Relaxed structures: Pnma TiB(101) on R-3m PdCoO2(0001)

4 cells of TiB(101) on 14 of PdCoO2(0001), with [12-1] along [1-100]; the film is strained by +4.2% and −0.5% in the plane and −0.4% along its normal. The learned potential PET-MAD placed the film on the substrate, for up to three pairs of terminations. DFT then relaxed up to 6 Å on each side of the interface, with the rest of the substrate held and the rest of the film rigid, and the same atoms of each slab alone.

The interface (64 B, 28 Co, 56 O, 28 Pd and 64 Ti atoms), relaxed in r2SCAN+rVV10:
240
Lattice="-8.4511 -4.8792 0 2.817 -9.7584 0 0 0 38.4" pbc="T T F"
Pd -5.624 -14.624 6.861
Pd -4.216 -12.184 6.861
Pd -1.399 -12.184 6.861
Pd -5.624 -9.745 6.861
Pd -2.807 -9.745 6.861
Pd 0.01 -9.744 6.861
Pd -7.033 -7.305 6.861
Pd -4.216 -7.305 6.861
Pd -1.399 -7.305 6.861
Pd 1.418 -7.305 6.861
Pd -5.624 -4.865 6.861
Pd -2.807 -4.865 6.861
Pd 0.01 -4.865 6.861
Pd -1.399 -2.426 6.861
O -4.228 -12.195 8.926
O -1.411 -12.195 8.926
O -5.636 -9.756 8.926
O -2.819 -9.756 8.926
O -0.002 -9.756 8.926
O 2.815 -9.756 8.926
O -7.045 -7.316 8.926
O -4.228 -7.316 8.926
O -1.411 -7.316 8.926
O 1.406 -7.316 8.926
O -5.636 -4.877 8.926
O -2.819 -4.877 8.926
O -0.002 -4.877 8.926
O -1.411 -2.437 8.926
Co -4.229 -13.822 9.864
Co -5.637 -11.383 9.864
Co -2.82 -11.383 9.864
Co -0.003 -11.383 9.864
Co -7.046 -8.943 9.864
Co -4.229 -8.943 9.864
Co -1.411 -8.943 9.864
Co 1.405 -8.943 9.864
Co -5.637 -6.503 9.864
Co -2.82 -6.503 9.864
Co -0.003 -6.503 9.864
Co -4.229 -4.064 9.864
Co -1.412 -4.064 9.864
Co -0.003 -1.624 9.864
O -5.636 -13.009 10.819
O -2.82 -13.009 10.819
O -4.228 -10.57 10.819
O -1.411 -10.57 10.819
O 1.406 -10.57 10.819
O -5.636 -8.13 10.819
O -2.82 -8.13 10.819
O -0.002 -8.13 10.819
O -7.045 -5.69 10.819
O -4.228 -5.69 10.819
O -1.411 -5.69 10.819
O 1.406 -5.69 10.819
O -2.82 -3.251 10.819
O -0.003 -3.251 10.819
Pd -5.629 -12.994 12.797
Pd -4.175 -10.556 12.828
Pd -1.397 -10.555 12.811
Pd 1.41 -10.559 12.789
Pd -5.635 -8.129 12.841
Pd -2.813 -8.131 12.845
Pd 0.007 -8.102 12.818
Pd -7.058 -5.69 12.807
Pd -4.239 -5.711 12.804
Pd -1.411 -5.702 12.807
Pd 1.437 -5.674 12.817
Pd -5.639 -3.261 12.789
Pd -2.82 -3.255 12.783
Pd 0.013 -3.246 12.809
O -5.609 -12.997 14.786
O 1.401 -10.554 14.771
O -4.132 -10.538 14.846
O -1.385 -10.538 14.827
O 0.022 -8.076 14.833
O -7.077 -5.694 14.813
O -4.255 -5.746 14.796
O -1.396 -5.711 14.804
O 1.474 -5.642 14.839
O -5.637 -3.278 14.764
O -2.815 -3.241 14.755
O 0.036 -3.232 14.813
O -5.656 -8.124 14.9
O -2.811 -8.136 14.9
Co -4.161 -12.202 15.681
Co 0.026 -9.805 15.727
Co 2.798 -9.761 15.724
Co -5.671 -4.902 15.71
Co -2.83 -4.889 15.675
Co 0.067 -4.816 15.679
Co -4.152 -2.398 15.684
Co -1.473 -2.372 15.699
Co -5.625 -9.707 15.808
Co -7.087 -7.33 15.807
Co -1.374 -7.309 15.787
Co 1.461 -7.299 15.752
Co -2.774 -9.743 15.87
Co -4.244 -7.333 15.86
O -4.276 -4.119 16.675
O -5.496 -11.438 16.785
O -2.728 -11.412 16.804
O 1.414 -8.911 16.783
O -2.779 -6.455 16.761
O -5.679 -6.444 16.835
O -1.515 -3.995 16.762
O -0.12 -1.551 16.787
O -1.262 -8.971 16.891
O -4.199 -8.96 17.03
O 0.102 -6.458 17.028
O -7.046 -4.09 17.058
O 1.104 -4.104 17.831
O -2.797 -1.766 18.116
Ti -3.783 -12.199 18.234
Ti -3.42 -3.497 18.23
Ti -6.503 -10.785 18.274
Ti -0.67 -4.887 18.283
Ti 2.523 -9.309 18.399
Ti -0.338 -7.964 18.376
Ti -5.899 -5.312 18.502
Ti -3.052 -6.556 18.639
Ti -4.143 -9.197 19.184
Ti -1.228 -10.644 19.366
Ti -6.971 -8.122 19.458
Ti -1.359 -1.998 19.462
B 0.735 -9.474 19.822
B -2.109 -8.305 19.785
B -4.913 -7.069 19.809
B -7.708 -5.878 19.806
B -5.008 -3.055 19.841
B -4.971 -11.392 19.923
B -2.165 -4.275 19.927
B 0.646 -5.467 20.096
B -3.272 -11.408 20.357
B -6.091 -10.132 20.436
B -0.466 -4.12 20.448
B -3.309 -2.95 20.494
B -0.596 -8.678 20.638
B 2.231 -9.881 20.669
B -3.412 -7.473 20.703
B -6.213 -6.2 20.677
Ti -4.182 -13.653 20.827
Ti 1.507 -7.551 20.784
Ti -1.323 -6.371 20.853
Ti -4.166 -5.131 20.86
Ti 0.289 -10.631 21.778
Ti -2.52 -9.401 21.767
Ti -5.328 -8.153 21.805
Ti 0.285 -2.056 21.803
Ti -2.002 -12.293 22.168
Ti -4.79 -11.07 22.188
Ti 0.844 -4.947 22.23
Ti -1.986 -3.76 22.206
Ti 2.485 -9.194 23.066
Ti -0.335 -7.979 23.068
Ti -3.148 -6.764 23.08
Ti -5.972 -5.535 23.072
B -3.907 -12.982 23.315
B 1.731 -6.888 23.313
B -1.088 -5.675 23.32
B -3.911 -4.456 23.325
B -1.198 -10.211 23.537
B -4.011 -8.994 23.541
B -6.83 -7.766 23.546
B -1.2 -1.668 23.549
B 0.52 -10.04 24.044
B -2.297 -8.82 24.044
B -5.114 -7.601 24.044
B -7.931 -6.381 24.044
B -5.222 -12.137 24.262
B 0.412 -6.038 24.262
B -2.405 -4.819 24.262
B -5.222 -3.599 24.262
Ti -3.157 -11.046 24.514
Ti -5.974 -9.826 24.514
Ti -0.34 -3.727 24.514
Ti -3.157 -2.507 24.514
Ti 1.31 -7.953 25.404
Ti -1.507 -6.733 25.404
Ti -4.324 -5.513 25.404
Ti -7.141 -4.294 25.404
Ti -0.978 -9.672 25.81
Ti -3.795 -8.453 25.81
Ti -6.612 -7.233 25.81
Ti -0.978 -1.134 25.81
Ti -4.963 -11.461 26.703
Ti 0.671 -5.362 26.703
Ti -2.146 -4.142 26.703
Ti -4.963 -2.922 26.703
B -2.893 -10.35 26.963
B -5.71 -9.13 26.963
B -0.076 -3.031 26.963
B -2.893 -1.811 26.963
B -5.833 -13.705 27.143
B -0.199 -7.606 27.143
B -3.016 -6.386 27.143
B -5.833 -5.166 27.143
B -4.115 -13.536 27.638
B 1.519 -7.437 27.638
B -1.298 -6.217 27.638
B -4.115 -4.997 27.638
B -1.39 -10.719 27.907
B -4.207 -9.5 27.907
B -7.024 -8.28 27.907
B -1.39 -2.181 27.907
Ti 0.668 -9.642 28.165
Ti -2.149 -8.422 28.165
Ti -4.966 -7.202 28.165
Ti -7.783 -5.983 28.165
Ti -3.313 -11.433 28.996
Ti -6.13 -10.213 28.996
Ti -0.496 -4.114 28.996
Ti -3.313 -2.894 28.996
Ti -5.576 -13.059 29.347
Ti 0.058 -6.96 29.347
Ti -2.759 -5.74 29.347
Ti -5.576 -4.52 29.347
Ti -1.117 -10.027 30.479
Ti -3.934 -8.807 30.479
Ti -6.751 -7.587 30.479
Ti -1.117 -1.488 30.479
B 0.931 -8.918 30.65
B -1.886 -7.698 30.65
B -4.703 -6.479 30.65
B -7.52 -5.259 30.65
B -1.959 -12.177 30.929
B -4.776 -10.958 30.929
B 0.858 -4.859 30.929
B -1.959 -3.639 30.929
B -3.097 -10.907 31.14
B -5.914 -9.688 31.14
B -0.28 -3.589 31.14
B -3.097 -2.369 31.14
B 2.497 -9.13 31.337
B -0.32 -7.91 31.337
B -3.137 -6.69 31.337
B -5.954 -5.471 31.337
Ti -3.949 -13.117 31.642
Ti 1.685 -7.018 31.642
Ti -1.132 -5.798 31.642
Ti -3.949 -4.579 31.642

The strained slab of Pnma TiB(101) alone (64 B and 64 Ti atoms), relaxed in r2SCAN+rVV10:
128
Lattice="-8.4511 -4.8792 0 2.817 -9.7584 0 0 0 26.88" pbc="T T F"
Ti -3.465 -12.077 6.73
Ti -6.283 -10.856 6.73
Ti -0.647 -4.758 6.73
Ti -3.466 -3.537 6.73
Ti -5.737 -13.669 7.142
Ti -0.103 -7.569 7.141
Ti -2.92 -6.35 7.142
Ti -5.737 -5.13 7.141
Ti -1.261 -10.599 7.976
Ti -4.078 -9.379 7.976
Ti -6.895 -8.159 7.976
Ti -1.261 -2.06 7.976
B 0.797 -9.477 8.253
B -2.02 -8.257 8.253
B -4.837 -7.037 8.253
B -7.654 -5.817 8.253
B -4.937 -11.604 8.44
B 0.697 -5.505 8.44
B -2.12 -4.285 8.44
B -4.937 -3.066 8.441
B -3.221 -11.436 8.932
B -6.038 -10.216 8.932
B -0.404 -4.117 8.932
B -3.221 -2.897 8.932
B 2.296 -9.861 9.162
B -0.521 -8.641 9.162
B -3.338 -7.422 9.162
B -6.155 -6.202 9.162
Ti -4.088 -13.651 9.405
Ti 1.546 -7.552 9.405
Ti -1.271 -6.332 9.405
Ti -4.088 -5.112 9.405
Ti 0.366 -10.596 10.292
Ti -2.451 -9.377 10.292
Ti -5.268 -8.157 10.292
Ti 0.366 -2.058 10.292
Ti -1.91 -12.279 10.708
Ti -4.727 -11.059 10.708
Ti 0.907 -4.961 10.708
Ti -1.91 -3.741 10.708
Ti 2.55 -9.197 11.596
Ti -0.267 -7.978 11.596
Ti -3.084 -6.758 11.596
Ti -5.901 -5.538 11.596
B -3.837 -12.982 11.841
B 1.797 -6.883 11.841
B -1.02 -5.663 11.841
B -3.837 -4.443 11.841
B -1.129 -10.205 12.06
B -3.946 -8.985 12.06
B -6.763 -7.765 12.06
B -1.129 -1.666 12.06
B 0.589 -10.034 12.562
B -2.228 -8.814 12.562
B -5.045 -7.594 12.562
B -7.862 -6.375 12.562
B -5.153 -12.131 12.781
B 0.481 -6.032 12.781
B -2.336 -4.812 12.781
B -5.153 -3.593 12.781
Ti -3.088 -11.04 13.032
Ti -5.905 -9.82 13.032
Ti -0.271 -3.721 13.032
Ti -3.088 -2.501 13.032
Ti 1.379 -7.947 13.922
Ti -1.438 -6.727 13.922
Ti -4.255 -5.507 13.922
Ti -7.072 -4.287 13.922
Ti -0.909 -9.666 14.328
Ti -3.726 -8.446 14.328
Ti -6.543 -7.226 14.328
Ti -0.909 -1.127 14.328
Ti -4.894 -11.455 15.221
Ti 0.74 -5.356 15.221
Ti -2.077 -4.136 15.221
Ti -4.894 -2.916 15.221
B -2.824 -10.343 15.481
B -5.641 -9.123 15.481
B -0.007 -3.024 15.481
B -2.824 -1.805 15.481
B -5.764 -13.699 15.661
B -0.13 -7.6 15.661
B -2.947 -6.38 15.661
B -5.764 -5.16 15.661
B -4.046 -13.529 16.156
B 1.588 -7.43 16.156
B -1.229 -6.21 16.156
B -4.046 -4.991 16.156
B -1.321 -10.713 16.425
B -4.138 -9.493 16.425
B -6.955 -8.274 16.425
B -1.321 -2.175 16.425
Ti 0.737 -9.636 16.683
Ti -2.08 -8.416 16.683
Ti -4.897 -7.196 16.683
Ti -7.714 -5.976 16.683
Ti -3.244 -11.427 17.514
Ti -6.061 -10.207 17.514
Ti -0.427 -4.108 17.514
Ti -3.244 -2.888 17.514
Ti -5.507 -13.052 17.865
Ti 0.127 -6.953 17.865
Ti -2.69 -5.734 17.865
Ti -5.507 -4.514 17.865
Ti -1.048 -10.02 18.997
Ti -3.865 -8.801 18.997
Ti -6.682 -7.581 18.997
Ti -1.048 -1.482 18.997
B 1 -8.912 19.168
B -1.817 -7.692 19.168
B -4.634 -6.472 19.168
B -7.451 -5.253 19.168
B -1.89 -12.171 19.447
B -4.707 -10.951 19.447
B 0.927 -4.852 19.447
B -1.89 -3.632 19.447
B -3.027 -10.901 19.658
B -5.844 -9.681 19.658
B -0.21 -3.582 19.658
B -3.028 -2.362 19.658
B 2.566 -9.124 19.855
B -0.251 -7.904 19.855
B -3.068 -6.684 19.855
B -5.885 -5.464 19.855
Ti -3.88 -13.111 20.16
Ti 1.754 -7.012 20.16
Ti -1.063 -5.792 20.16
Ti -3.88 -4.572 20.16

The interface (64 B, 28 Co, 56 O, 28 Pd and 64 Ti atoms), relaxed in r2SCAN+rVV10:
240
Lattice="-8.4511 -4.8792 0 2.817 -9.7584 0 0 0 38.4" pbc="T T F"
O -4.225 -13.817 6.712
O -5.633 -11.377 6.712
O -2.816 -11.377 6.712
O 0.001 -11.377 6.712
O -7.042 -8.938 6.712
O -4.225 -8.938 6.712
O -1.407 -8.938 6.712
O 1.41 -8.938 6.712
O -5.633 -6.498 6.712
O -2.816 -6.498 6.712
O 0.001 -6.498 6.712
O -4.225 -4.059 6.712
O -1.408 -4.059 6.712
O 0.001 -1.619 6.712
Co -5.634 -13.004 7.578
Co -2.817 -13.004 7.578
Co -4.226 -10.564 7.578
Co -1.409 -10.564 7.578
Co 1.409 -10.564 7.578
Co -5.634 -8.125 7.578
Co -2.817 -8.125 7.578
Co 0 -8.125 7.578
Co -7.043 -5.685 7.578
Co -4.226 -5.685 7.578
Co -1.409 -5.685 7.578
Co 1.409 -5.685 7.578
Co -2.817 -3.245 7.578
Co 0 -3.245 7.578
O -5.633 -14.63 8.565
O -4.224 -12.191 8.565
O -1.407 -12.191 8.565
O -5.633 -9.751 8.565
O -2.816 -9.751 8.565
O 0.001 -9.751 8.565
O -7.041 -7.312 8.565
O -4.224 -7.312 8.565
O -1.407 -7.312 8.565
O 1.41 -7.312 8.565
O -5.633 -4.872 8.565
O -2.816 -4.872 8.565
O 0.002 -4.872 8.565
O -1.407 -2.432 8.565
Pd -5.631 -14.635 10.528
Pd -4.223 -12.195 10.528
Pd -1.406 -12.195 10.528
Pd -5.631 -9.756 10.528
Pd -2.814 -9.756 10.528
Pd 0.003 -9.756 10.528
Pd -7.04 -7.316 10.528
Pd -4.223 -7.316 10.528
Pd -1.406 -7.316 10.528
Pd 1.411 -7.316 10.528
Pd -5.631 -4.877 10.528
Pd -2.814 -4.877 10.528
Pd 0.003 -4.877 10.528
Pd -1.406 -2.437 10.528
O -4.219 -12.185 12.528
O -1.407 -12.192 12.532
O -5.643 -9.756 12.525
O -2.819 -9.774 12.519
O 0.009 -9.768 12.512
O -7.047 -7.33 12.515
O -4.212 -7.324 12.505
O -1.395 -7.32 12.511
O 1.42 -7.303 12.514
O -8.441 -4.873 12.51
O -5.631 -4.866 12.51
O -2.802 -4.872 12.521
O 0.001 -4.866 12.531
O -1.415 -2.446 12.527
Co -5.628 -6.509 13.442
Co -4.216 -13.808 13.475
Co -5.63 -11.363 13.499
Co -2.828 -11.383 13.512
Co -7.046 -8.955 13.507
Co -4.225 -8.962 13.474
Co -1.405 -8.954 13.455
Co 1.423 -8.938 13.455
Co -2.801 -6.506 13.458
Co 0.018 -6.486 13.48
Co -4.216 -4.052 13.483
Co -1.414 -4.059 13.51
Co -2.816 -1.639 13.495
Co -0.001 -1.631 13.466
O -5.634 -12.993 14.448
O -1.405 -10.577 14.444
O 1.417 -10.556 14.423
O -2.82 -8.15 14.414
O -5.624 -8.13 14.427
O 0.008 -8.13 14.382
O -7.039 -5.688 14.381
O -4.215 -5.698 14.377
O -4.218 -10.562 14.465
O -1.388 -5.687 14.472
O 1.409 -5.687 14.465
O -5.627 -3.262 14.48
O -2.82 -3.256 14.481
O -0.006 -3.242 14.467
Pd -0.509 -8.318 16.362
Pd -3.653 -5.942 16.364
Pd -7.08 -5.722 16.436
Pd -5.809 -12.433 16.53
Pd 1.553 -10.062 16.485
Pd -3.066 -8.624 16.508
Pd -5.634 -7.84 16.516
Pd -1.157 -10.982 16.589
Pd -0.851 -5.64 16.658
Pd -5.579 -3.537 16.692
Pd -0.245 -3.012 16.666
Pd -2.839 -3.526 17.089
Pd -6.723 -10.039 17.638
Pd -3.822 -10.982 17.652
Ti -2.148 -6.905 18.218
Ti -5.051 -5.61 18.212
Ti -4.994 -14.078 18.259
Ti 0.756 -7.998 18.267
Ti -1.712 -1.414 18.537
Ti -1.634 -9.751 18.591
Ti -4.509 -8.564 18.637
Ti -7.311 -7.362 18.591
Ti -2.726 -12.667 19.4
Ti -5.584 -11.463 19.522
Ti 0.009 -5.344 19.478
Ti -2.747 -4.113 19.462
B -3.528 -10.362 19.841
B -0.71 -11.553 19.914
B -6.37 -9.161 19.851
B -0.716 -3.032 19.918
B 2.026 -8.762 20.036
B -0.801 -7.572 19.986
B -3.643 -6.367 19.956
B -6.446 -5.108 20.003
B -4.703 -13.487 20.5
B 0.903 -7.393 20.515
B -1.928 -6.205 20.455
B -4.722 -4.969 20.454
B -2.031 -10.739 20.715
B -4.859 -9.538 20.735
B 0.776 -3.434 20.722
B -2.034 -2.206 20.745
Ti 0.056 -9.636 20.926
Ti -2.776 -8.42 20.931
Ti -5.615 -7.184 20.928
Ti 0.034 -1.083 20.92
Ti -3.96 -11.485 21.85
Ti -6.798 -10.268 21.858
Ti -1.163 -4.172 21.863
Ti -3.967 -2.949 21.853
Ti -0.616 -7.058 22.25
Ti -3.433 -5.847 22.235
Ti 2.213 -8.271 22.268
Ti -6.238 -4.618 22.253
Ti -1.783 -10.072 23.128
Ti -4.601 -8.857 23.122
Ti -7.417 -7.634 23.127
Ti -1.78 -1.534 23.14
B 0.281 -8.981 23.382
B -2.538 -7.762 23.38
B -5.353 -6.541 23.379
B -8.167 -5.319 23.38
B -2.643 -12.305 23.605
B -5.462 -11.087 23.608
B 0.169 -4.986 23.61
B -2.647 -3.765 23.61
B -3.744 -10.912 24.106
B -6.561 -9.692 24.106
B -0.927 -3.593 24.106
B -3.744 -2.374 24.106
B 1.782 -9.35 24.325
B -1.035 -8.13 24.325
B -3.852 -6.91 24.325
B -6.669 -5.691 24.325
Ti -4.604 -13.138 24.576
Ti 1.03 -7.039 24.576
Ti -1.787 -5.819 24.576
Ti -4.604 -4.599 24.576
Ti -0.137 -10.045 25.467
Ti -2.954 -8.825 25.467
Ti -5.771 -7.605 25.467
Ti -0.137 -1.506 25.467
Ti -2.425 -11.764 25.872
Ti -5.242 -10.544 25.872
Ti 0.392 -4.445 25.872
Ti -2.425 -3.225 25.872
Ti 2.041 -8.673 26.765
Ti -0.776 -7.454 26.765
Ti -3.593 -6.234 26.765
Ti -6.41 -5.014 26.765
B -4.34 -12.441 27.025
B 1.295 -6.342 27.025
B -1.522 -5.122 27.025
B -4.34 -3.903 27.025
B -1.646 -9.698 27.206
B -4.463 -8.478 27.206
B -7.28 -7.258 27.206
B -1.646 -1.159 27.206
B 0.073 -9.528 27.7
B -2.744 -8.308 27.7
B -5.561 -7.089 27.7
B 0.073 -0.99 27.7
B -2.836 -12.811 27.969
B -5.653 -11.591 27.969
B -0.019 -5.492 27.969
B -2.836 -4.272 27.969
Ti -0.778 -11.734 28.228
Ti -3.595 -10.514 28.228
Ti -6.412 -9.294 28.228
Ti -0.778 -3.195 28.228
Ti -4.76 -13.525 29.058
Ti 0.875 -7.426 29.058
Ti -1.942 -6.206 29.058
Ti -4.76 -4.986 29.058
Ti 1.429 -10.271 29.409
Ti -1.388 -9.051 29.409
Ti -4.205 -7.832 29.409
Ti -7.022 -6.612 29.409
Ti -2.563 -12.118 30.541
Ti -5.38 -10.899 30.541
Ti 0.254 -4.8 30.541
Ti -2.563 -3.58 30.541
B -0.515 -11.01 30.712
B -3.332 -9.79 30.712
B -6.149 -8.57 30.712
B -0.515 -2.471 30.712
B 2.229 -8.17 30.991
B -0.588 -6.95 30.991
B -3.405 -5.731 30.991
B -6.222 -4.511 30.991
B -4.543 -12.999 31.202
B 1.091 -6.9 31.202
B -1.726 -5.68 31.202
B -4.543 -4.46 31.202
B -1.767 -10.002 31.399
B -4.583 -8.782 31.399
B -7.401 -7.562 31.399
B -1.766 -1.463 31.399
Ti 0.238 -9.11 31.705
Ti -2.579 -7.89 31.705
Ti -5.396 -6.67 31.705
Ti -8.213 -5.45 31.705

The interface (64 B, 28 Co, 56 O, 28 Pd and 64 Ti atoms), relaxed in r2SCAN+rVV10:
240
Lattice="-8.4511 -4.8792 0 2.817 -9.7584 0 0 0 38.4" pbc="T T F"
O -4.225 -13.817 6.759
O -5.633 -11.377 6.759
O -2.816 -11.377 6.759
O 0.001 -11.377 6.759
O -7.042 -8.938 6.759
O -4.225 -8.938 6.759
O -1.407 -8.938 6.759
O 1.41 -8.938 6.759
O -5.633 -6.498 6.759
O -2.816 -6.498 6.759
O 0.001 -6.498 6.759
O -4.225 -4.059 6.759
O -1.408 -4.059 6.759
O 0.001 -1.619 6.759
Co -5.634 -13.004 7.626
Co -2.817 -13.004 7.626
Co -4.226 -10.564 7.626
Co -1.409 -10.564 7.626
Co 1.409 -10.564 7.626
Co -5.634 -8.125 7.626
Co -2.817 -8.125 7.626
Co 0 -8.125 7.626
Co -7.043 -5.685 7.626
Co -4.226 -5.685 7.626
Co -1.409 -5.685 7.626
Co 1.409 -5.685 7.626
Co -2.817 -3.245 7.626
Co 0 -3.245 7.626
O -5.633 -14.63 8.613
O -4.224 -12.191 8.613
O -1.407 -12.191 8.613
O -5.633 -9.751 8.613
O -2.816 -9.751 8.613
O 0.001 -9.751 8.613
O -7.041 -7.312 8.613
O -4.224 -7.312 8.613
O -1.407 -7.312 8.613
O 1.41 -7.312 8.613
O -5.633 -4.872 8.613
O -2.816 -4.872 8.613
O 0.002 -4.872 8.613
O -1.407 -2.432 8.613
Pd -5.631 -14.635 10.576
Pd -4.223 -12.195 10.576
Pd -1.406 -12.195 10.576
Pd -5.631 -9.756 10.576
Pd -2.814 -9.756 10.576
Pd 0.003 -9.756 10.576
Pd -7.04 -7.316 10.576
Pd -4.223 -7.316 10.576
Pd -1.406 -7.316 10.576
Pd 1.411 -7.316 10.576
Pd -5.631 -4.877 10.576
Pd -2.814 -4.877 10.576
Pd 0.003 -4.877 10.576
Pd -1.406 -2.437 10.576
O -7.038 -7.316 12.541
O -5.633 -14.61 12.565
O -4.236 -12.193 12.571
O -5.634 -9.768 12.551
O -2.799 -9.755 12.556
O 0.008 -9.744 12.566
O -4.204 -7.301 12.556
O -1.406 -7.309 12.591
O 1.391 -7.312 12.588
O -5.633 -4.851 12.57
O -2.829 -4.883 12.587
O -0.021 -4.906 12.574
O -4.225 -2.452 12.568
O -1.407 -2.457 12.556
Co -4.218 -13.799 13.544
Co -5.643 -11.384 13.536
Co -2.821 -11.396 13.516
Co -7.049 -8.956 13.488
Co -4.216 -8.944 13.487
Co -1.397 -8.939 13.534
Co 1.41 -8.926 13.545
Co -5.624 -6.486 13.491
Co -1.43 -4.076 13.54
Co -2.815 -1.645 13.506
Co 0.01 -1.62 13.484
Co -2.817 -6.491 13.556
Co -0.012 -6.505 13.577
Co -4.233 -4.054 13.568
O -4.232 -10.561 14.446
O -1.398 -10.581 14.437
O -5.633 -8.117 14.388
O 0.003 -3.251 14.432
O -1.399 -0.819 14.419
O -5.629 -12.985 14.544
O -2.822 -12.992 14.518
O -2.819 -8.139 14.48
O -7.024 -5.685 14.463
O -4.243 -5.699 14.521
O 1.403 -5.691 14.509
O -2.823 -3.244 14.518
O -0.001 -8.15 14.573
O -1.419 -5.69 14.564
Pd -1.178 -11.013 16.409
Pd -6.139 -8.127 16.363
Pd -0.483 -3.385 16.436
Pd -0.881 -0.692 16.375
Pd -4.24 -10.427 16.518
Pd -2.834 -8.112 16.547
Pd -6.79 -5.359 16.55
Pd -4.267 -5.918 16.685
Pd 1.296 -5.641 16.686
Pd -5.764 -12.824 16.818
Pd -0.011 -8.39 16.808
Pd -1.353 -5.958 16.854
Pd -3.019 -3.698 17.321
Pd -3.082 -12.773 17.441
Ti 0.721 -10.907 18.244
Ti -2.07 -9.711 18.247
Ti -7.655 -7.164 18.201
Ti -4.83 -8.442 18.261
B -1.306 -11.903 18.485
B -6.915 -9.459 18.489
B -1.221 -3.354 18.507
B -4.134 -10.674 18.57
B 1.66 -8.693 18.589
B -1.219 -7.448 18.558
B -4.046 -6.283 18.709
B -6.805 -5.041 18.658
B -0.067 -8.773 19.027
B -2.89 -7.604 19.03
B -0.081 -0.275 19.078
Ti 0.802 -6.578 19.241
B -5.717 -6.393 19.207
B -2.813 -11.57 19.422
B -5.607 -10.334 19.447
Ti -2.003 -5.343 19.402
B 0.033 -4.221 19.41
B -2.78 -3.013 19.444
Ti -4.85 -12.668 19.475
Ti -4.801 -4.194 19.498
Ti -0.876 -10.892 20.491
Ti -3.674 -9.656 20.514
Ti -6.501 -8.436 20.475
Ti -0.849 -2.328 20.485
Ti 1.421 -9.16 20.793
Ti -1.377 -7.94 20.786
Ti -4.186 -6.756 20.847
Ti -7.034 -5.502 20.834
Ti -3.052 -12.29 21.738
Ti -5.868 -11.063 21.739
Ti -0.226 -4.966 21.727
Ti -3.03 -3.755 21.739
B -5.112 -13.361 21.965
B 0.528 -7.269 21.969
B -2.277 -6.052 21.965
B -5.097 -4.824 21.97
B -2.184 -10.061 22.242
B -5.004 -8.831 22.244
B 0.633 -2.733 22.239
B -2.185 -1.517 22.233
B -1.084 -11.444 22.726
B -3.909 -10.231 22.733
B -6.723 -9.006 22.714
B -1.085 -2.909 22.72
B 1.843 -8.126 22.896
B -0.973 -6.904 22.892
B -3.788 -5.681 22.913
B -6.606 -4.459 22.911
Ti -0.219 -9.216 23.173
Ti -3.036 -7.996 23.173
Ti -5.853 -6.777 23.173
Ti -0.219 -0.678 23.173
Ti -4.686 -12.309 24.064
Ti 0.948 -6.21 24.064
Ti -1.869 -4.99 24.064
Ti -4.686 -3.771 24.064
Ti -2.398 -10.59 24.469
Ti -5.215 -9.37 24.469
Ti 0.419 -3.271 24.469
Ti -2.398 -2.051 24.469
Ti 1.588 -8.801 25.362
Ti -1.23 -7.581 25.362
Ti -4.047 -6.362 25.362
Ti -6.864 -5.142 25.362
B -0.475 -9.893 25.611
B -3.292 -8.673 25.611
B -6.109 -7.453 25.611
B -0.475 -1.354 25.611
B -3.186 -12.675 25.829
B -6.003 -11.456 25.829
B -0.368 -5.357 25.829
B -3.186 -4.137 25.829
B -4.904 -12.84 26.337
B 0.73 -6.741 26.337
B -2.087 -5.522 26.337
B -4.904 -4.302 26.337
B 0.838 -10.745 26.547
B -1.979 -9.525 26.547
B -4.796 -8.305 26.547
B -7.613 -7.086 26.547
Ti -1.227 -11.84 26.785
Ti -4.044 -10.621 26.785
Ti -6.861 -9.401 26.785
Ti -1.227 -3.302 26.785
Ti -0.058 -8.822 27.678
Ti -2.875 -7.603 27.678
Ti -5.692 -6.383 27.678
Ti -0.058 -0.284 27.678
Ti -3.413 -13.231 28.101
Ti -6.23 -12.011 28.101
Ti -0.596 -5.912 28.101
Ti -3.413 -4.692 28.101
Ti -2.232 -10.19 28.968
Ti -5.049 -8.97 28.968
Ti 0.585 -2.871 28.968
Ti -2.232 -1.651 28.968
B -4.299 -11.285 29.213
B 1.335 -5.186 29.213
B -1.482 -3.966 29.213
B -4.299 -2.746 29.213
B 1.449 -9.183 29.441
B -1.368 -7.963 29.441
B -4.185 -6.743 29.441
B -7.002 -5.523 29.441
B -0.272 -9.367 29.949
B -3.089 -8.147 29.949
B -5.906 -6.928 29.949
B -0.272 -0.829 29.949
B -2.982 -12.119 30.132
B -5.799 -10.899 30.132
B -0.165 -4.8 30.132
B -2.982 -3.58 30.132
Ti -5.037 -13.233 30.4
Ti 0.597 -7.134 30.4
Ti -2.22 -5.914 30.4
Ti -5.037 -4.695 30.4
Ti -1.054 -11.393 31.218
Ti -3.871 -10.173 31.218
Ti -6.688 -8.953 31.218
Ti -1.054 -2.854 31.218
Ti 1.212 -9.805 31.673
Ti -1.605 -8.585 31.673
Ti -4.423 -7.365 31.673
Ti -7.24 -6.145 31.673
